Relaxed structures: P63mc CdBr2(0001) [4H polytype] on Immm Sr2PdO3(001)

2 cells of CdBr2(0001) on 2 of Sr2PdO3(001), with [11-20] along [010]; the film is strained by +1.8% and +0.1% in the plane and −0.5% along its normal. The learned potential PET-MAD placed the film on the substrate, for up to three pairs of terminations. DFT then relaxed up to 6 Å on each side of the interface, with the rest of the substrate held and the rest of the film rigid, and the same atoms of each slab alone.

The interface (16 Br, 8 Cd, 24 O, 8 Pd and 16 Sr atoms), relaxed in r2SCAN+rVV10:
72
Lattice="0 3.9924 0 -7.0367 0 0 0 0 61.44" pbc="T T F"
O -5.276 1.996 6.644
O -1.757 1.996 6.644
Sr -3.522 3.991 6.783
Sr -0.003 3.991 6.783
O -5.284 3.991 8.6
O -1.766 3.991 8.6
Pd -5.275 1.994 8.683
Pd -1.757 1.994 8.683
Sr -3.521 3.992 10.546
Sr -0.003 3.992 10.546
O -5.276 1.995 10.731
O -1.758 1.995 10.731
O -3.518 0 13.01
O 0 0 13.01
Sr -5.277 1.996 13.18
Sr -1.759 1.996 13.18
Pd -3.518 0 15.059
Pd 0 0 15.059
O -3.518 1.996 15.059
O 0 1.996 15.059
Sr -5.277 1.996 16.939
Sr -1.759 1.996 16.939
O -3.518 0 17.108
O 0 0 17.108
O -5.277 1.996 19.4
O -1.759 1.996 19.4
Sr -3.518 0 19.57
Sr 0 0 19.57
O -5.277 0 21.449
O -1.759 0 21.449
Pd -5.277 1.996 21.449
Pd -1.759 1.996 21.449
Sr -3.518 0 23.328
Sr 0 0 23.328
O -5.277 1.996 23.498
O -1.759 1.996 23.498
O -3.539 0 25.781
O -0.02 3.991 25.781
Sr -5.256 1.996 25.955
Sr -1.738 1.996 25.955
Pd -3.566 0.001 27.843
Pd -0.046 3.99 27.843
O -6.916 1.993 27.88
O -3.4 1.997 27.879
Sr -5.253 2.002 29.725
Sr -1.735 1.988 29.721
O -3.552 0.002 29.88
O -0.033 3.988 29.88
Br -5.422 0.932 32.957
Br -1.904 2.914 32.962
Cd -3.094 0.941 34.514
Cd -6.608 2.902 34.519
Br -0.751 0.9 36.056
Br -4.267 2.94 36.057
Br -5.466 0.905 39.194
Br -1.947 2.901 39.194
Cd -0.775 0.907 40.749
Cd -4.293 2.903 40.749
Br -3.122 0.907 42.307
Br -6.64 2.903 42.307
Br -5.463 0.907 45.474
Br -1.944 2.903 45.474
Cd -3.117 0.906 47.027
Cd -6.636 2.902 47.027
Br -0.771 0.906 48.579
Br -4.29 2.902 48.579
Br -5.482 0.905 51.718
Br -1.964 2.901 51.718
Cd -0.791 0.906 53.26
Cd -4.309 2.902 53.26
Br -3.137 0.906 54.804
Br -6.655 2.903 54.804

The strained slab of P63mc CdBr2(0001) [4H polytype] alone (16 Br and 8 Cd atoms), relaxed in r2SCAN+rVV10:
24
Lattice="0 3.9924 0 -7.0367 0 0 0 0 35.84" pbc="T T F"
Br -5.438 0.887 6.995
Br -1.921 2.884 6.995
Cd -3.091 0.888 8.544
Cd -6.609 2.884 8.541
Br -0.745 0.884 10.085
Br -4.265 2.882 10.086
Br -5.46 0.885 13.235
Br -1.942 2.881 13.235
Cd -0.769 0.887 14.79
Cd -4.287 2.883 14.79
Br -3.116 0.887 16.348
Br -6.634 2.884 16.348
Br -5.457 0.887 19.515
Br -1.938 2.884 19.515
Cd -3.111 0.886 21.068
Cd -6.63 2.882 21.068
Br -0.766 0.886 22.62
Br -4.284 2.882 22.62
Br -5.477 0.885 25.759
Br -1.958 2.881 25.759
Cd -0.785 0.886 27.301
Cd -4.303 2.882 27.301
Br -3.131 0.886 28.845
Br -6.649 2.883 28.845
